Relaxed structures from a DFT study of the aqueous equilibrium C3H3O4⁻ ⇌ C3H2O4²⁻ + H⁺; ligand, in any protonation state: malonate

They can include metastable forms and fragments. Learned potentials proposed many of the starting structures.

A dissolved species (3 C, 2 H and 4 O atoms, charge -2, singlet), relaxed in B3LYP-D4 in a continuum of water:
9
pbc="F F F"
O -1.054 -1.963 0.874
C -0.269 -0.973 0.838
O 0.547 -0.667 1.75
C -0.34 -0.094 -0.428
C 0.625 1.091 -0.415
O 0.216 2.178 0.088
O 1.783 0.914 -0.893
H -0.131 -0.747 -1.29
H -1.378 0.26 -0.524

A dissolved species (3 C, 2 H and 4 O atoms, charge -2, singlet), relaxed in B3LYP-D4 in a continuum of water:
9
pbc="F F F"
O -0.601 -0.596 1.857
C -0.18 -1.042 0.751
O 0.352 -2.176 0.589
C -0.332 -0.123 -0.472
C 0.498 1.16 -0.298
O -0.107 2.267 -0.254
O 1.752 1.021 -0.208
H 0.013 -0.645 -1.375
H -1.395 0.134 -0.59

A dissolved species with 12 outer waters (3 C, 26 H and 16 O atoms, charge -2, singlet), relaxed in B3LYP-D4 in a continuum of water:
45
pbc="F F F"
O -1.231 -3.063 0.838
C -1.335 -1.918 0.311
O -1.894 -0.934 0.869
C -0.784 -1.73 -1.105
C -0.034 -0.416 -1.279
O 1.029 -0.257 -0.597
O -0.478 0.449 -2.077
H -0.105 -2.559 -1.346
H -1.638 -1.766 -1.798
O 1.21 2.429 -2.946
H 0.551 1.766 -2.621
H 2.034 2.151 -2.49
O -2.782 0.256 -3.515
H -1.944 0.28 -2.988
H -2.502 0.015 -4.409
O 1.17 -4.397 0.511
H 1.715 -3.607 0.71
H 0.258 -4.029 0.551
O -0.637 0.443 2.939
H 0.023 -0.221 3.255
H -1.151 -0.052 2.263
O -1.046 -3.33 3.512
H -1.794 -2.9 3.951
H -1.216 -3.21 2.539
O 3.227 1.172 -1.435
H 2.451 0.652 -1.115
H 3.509 1.691 -0.667
O 0.771 1.949 1.112
H 0.947 1.238 0.458
H 0.289 1.473 1.833
O 1.122 -1.583 3.638
H 0.402 -2.256 3.644
H 1.567 -1.701 2.767
O -1.225 3.307 -0.167
H -1.451 4.078 0.374
H -0.478 2.866 0.315
O 2.273 -1.887 1.122
H 3.207 -1.646 1.034
H 1.785 -1.311 0.472
O 0.658 5.075 -2.509
H 1.086 5.528 -3.251
H 0.85 4.116 -2.658
O -3.197 1.309 -0.089
H -2.692 0.507 0.176
H -2.523 2.023 -0.128

A dissolved species with 12 outer waters (3 C, 26 H and 16 O atoms, charge -2, singlet), relaxed in B3LYP-D4 in a continuum of water:
45
pbc="F F F"
O -1.931 -1.268 0.198
C -0.675 -1.299 0.119
O 0.084 -1.447 1.129
C -0.012 -1.156 -1.245
C 0.643 0.216 -1.444
O -0.032 1.241 -1.145
O 1.806 0.248 -1.939
H 0.74 -1.945 -1.366
H -0.771 -1.265 -2.034
O -0.709 0.361 3.146
H -1.662 0.117 3.103
H -0.304 -0.285 2.527
O 3.48 -1.866 -1.505
H 3.251 -2.058 -0.565
H 2.887 -1.108 -1.731
O 2.654 -2.275 1.11
H 2.6 -3.212 1.351
H 1.711 -1.965 1.081
O -3.809 1.903 0.897
H -2.855 2.133 1.003
H -3.825 1.376 0.066
O -1.068 2.29 1.186
H -0.729 1.833 0.383
H -0.883 1.664 1.928
O 0.509 4.589 0.88
H -0.053 3.818 1.119
H 0.766 4.382 -0.048
O -3.304 -0.437 2.434
H -3.623 0.4 2.03
H -2.816 -0.859 1.686
O -1.019 -3.149 3.035
H -0.651 -2.522 2.37
H -1.862 -2.75 3.295
O 2.411 -3.968 -2.901
H 2.826 -3.217 -2.404
H 3.158 -4.498 -3.215
O 3.461 2.389 -2.135
H 2.863 1.602 -2.036
H 4.018 2.382 -1.342
O 1.009 3.715 -1.734
H 0.596 2.832 -1.559
H 1.948 3.476 -1.889
O -3.55 0.244 -1.366
H -4.331 -0.286 -1.585
H -2.944 -0.376 -0.888

A dissolved species with 12 outer waters (3 C, 26 H and 16 O atoms, charge -2, singlet), relaxed in B3LYP-D4 in a continuum of water:
45
pbc="F F F"
O -1.523 -2.643 -1.149
C -0.545 -1.846 -1.078
O 0.362 -1.919 -0.2
C -0.426 -0.744 -2.131
C -0.164 0.619 -1.499
O -1.041 1.067 -0.699
O 0.894 1.238 -1.799
H 0.402 -1.009 -2.803
H -1.351 -0.689 -2.72
O 1.899 2.472 0.389
H 1.579 2.117 -0.48
H 1.097 2.918 0.749
O -3.839 -1.907 -2.32
H -2.979 -2.208 -1.923
H -4.519 -2.417 -1.855
O -1.562 2.03 3.261
H -1.782 1.214 2.737
H -2.414 2.354 3.59
O 4.483 -0.131 0.01
H 3.635 -0.267 0.496
H 4.655 0.831 0.124
O 1.995 -0.213 1.255
H 1.873 0.736 1.029
H 1.399 -0.709 0.651
O -3.731 0.763 -1.436
H -2.79 0.844 -1.169
H -3.815 -0.166 -1.744
O -0.689 3.29 0.914
H -1.004 2.943 1.779
H -0.849 2.543 0.286
O -0.566 -2.394 2.29
H 0.147 -2.277 2.936
H -0.133 -2.324 1.399
O -2.06 -0.105 1.659
H -1.671 0.189 0.807
H -1.534 -0.89 1.932
O 3.218 -0.114 -2.512
H 2.368 0.334 -2.298
H 3.699 -0.141 -1.655
O 4.617 2.663 0.404
H 4.897 3.16 -0.379
H 3.63 2.72 0.403
O -2.196 -4.31 0.934
H -1.72 -3.865 1.66
H -1.946 -3.757 0.154
